Relaxed structures from a DFT study of the aqueous cleavage of the Si-O bond of Si(OSi(OH)3)(OH)2-OSi(OH)3 (a cluster model of SiO2) by OH⁻; 3 further explicit waters

They can include metastable forms and fragments. Learned potentials proposed many of the starting structures.

The reactants' complex (15 H, 14 O and 3 Si atoms, charge -1, singlet), relaxed in B3LYP-D4 in a continuum of water:
32
pbc="F F F"
O -1.907 1.967 2.326
Si -1.369 0.628 1.558
O -2.471 -0.566 1.739
O 0.092 0.189 2.151
O -1.229 1.051 -0.005
Si -0.618 0.814 -1.503
O -0.201 2.256 -2.134
O -1.745 0.197 -2.502
O 0.656 -0.187 -1.408
Si 1.644 -1.204 -0.563
O 2.064 -2.447 -1.567
O 3.034 -0.361 -0.264
O 0.935 -1.77 0.744
O -1.449 -2.744 0.498
O 2.202 1.765 1.354
O -2.134 -2.433 -2.12
O 1.306 3.674 -0.407
H -2.099 1.917 3.273
H -2.217 -1.439 1.341
H 0.48 -0.641 1.672
H 0.348 2.834 -1.538
H -1.92 -0.779 -2.406
H 2.457 -2.222 -2.422
H 2.9 0.436 0.298
H 1.448 1.291 1.783
H -0.476 -2.454 0.59
H 2.773 2.066 2.078
H -1.515 -3.623 0.898
H -1.883 -2.608 -1.176
H -1.499 -2.942 -2.646
H 1.625 3.026 0.269
H 0.765 4.307 0.089

The products' complex (15 H, 14 O and 3 Si atoms, charge -1, singlet), relaxed in B3LYP-D4 in a continuum of water:
32
pbc="F F F"
O 1.129 2.811 -0.061
Si 0.607 1.643 -1.049
O 1.588 0.325 -0.887
O 0.661 2.249 -2.561
O -0.923 1.185 -0.704
Si -1.985 0.113 -0.093
O -1.455 -1.42 -0.386
O -3.359 0.366 -0.944
O -0.042 0.046 2.764
Si 0.99 -1.111 2.439
O 2.311 -0.676 1.56
O 0.147 -2.291 1.592
O 1.706 -1.816 3.755
O -2.225 0.342 1.492
O -0.083 0.313 -4.311
O 0.693 2.538 2.521
O 0.395 -1.613 -2.392
H -1.028 0.343 -4.522
H 1.328 -0.465 -1.422
H 0.379 1.622 -3.278
H -0.902 -1.825 0.334
H -4.132 -0.181 -0.743
H 2.117 -0.293 0.672
H 0.644 -3.079 1.322
H 1.127 -2.031 4.5
H 0.411 1.575 2.647
H -1.377 0.218 2.064
H 0.025 -0.471 -3.724
H -0.068 3.067 2.806
H 0.717 -2.511 -2.564
H -0.353 -1.701 -1.752
H 0.958 2.726 0.926

An intermediate (15 H, 14 O and 3 Si atoms, charge -1, singlet), relaxed in B3LYP-D4 in a continuum of water:
32
pbc="F F F"
O 0.356 -3.543 -1.817
Si 0.236 -2.016 -1.193
O 1.298 -1.208 -2.138
O -1.282 -1.425 -1.468
O 0.568 -2.062 0.376
Si 0.786 -0.934 1.706
O 2.346 -1.519 1.971
O -0.654 -1.522 2.395
O 0.59 0.395 0.677
Si -0.086 1.859 0.754
O 0.909 2.829 -0.144
O -0.203 2.331 2.314
O -1.598 1.894 0.123
O -2.707 -0.75 0.722
O -1.542 1.14 -2.468
O 0.984 0.103 3.159
O 1.244 1.499 -2.56
H -0.077 -4.252 -1.322
H 1.265 -0.225 -2.212
H -1.846 -1.242 -0.667
H -1.488 0.184 -2.234
H -0.802 -1.156 3.28
H 0.634 3.744 -0.307
H 0.227 1.626 2.878
H -1.653 1.698 -0.855
H -2.061 -1.06 1.402
H -0.618 1.365 -2.707
H 1.303 2.068 -1.761
H 1.911 0.3 3.351
H 2.597 -2.175 1.305
H 1.888 1.848 -3.195
H -2.527 0.207 0.636
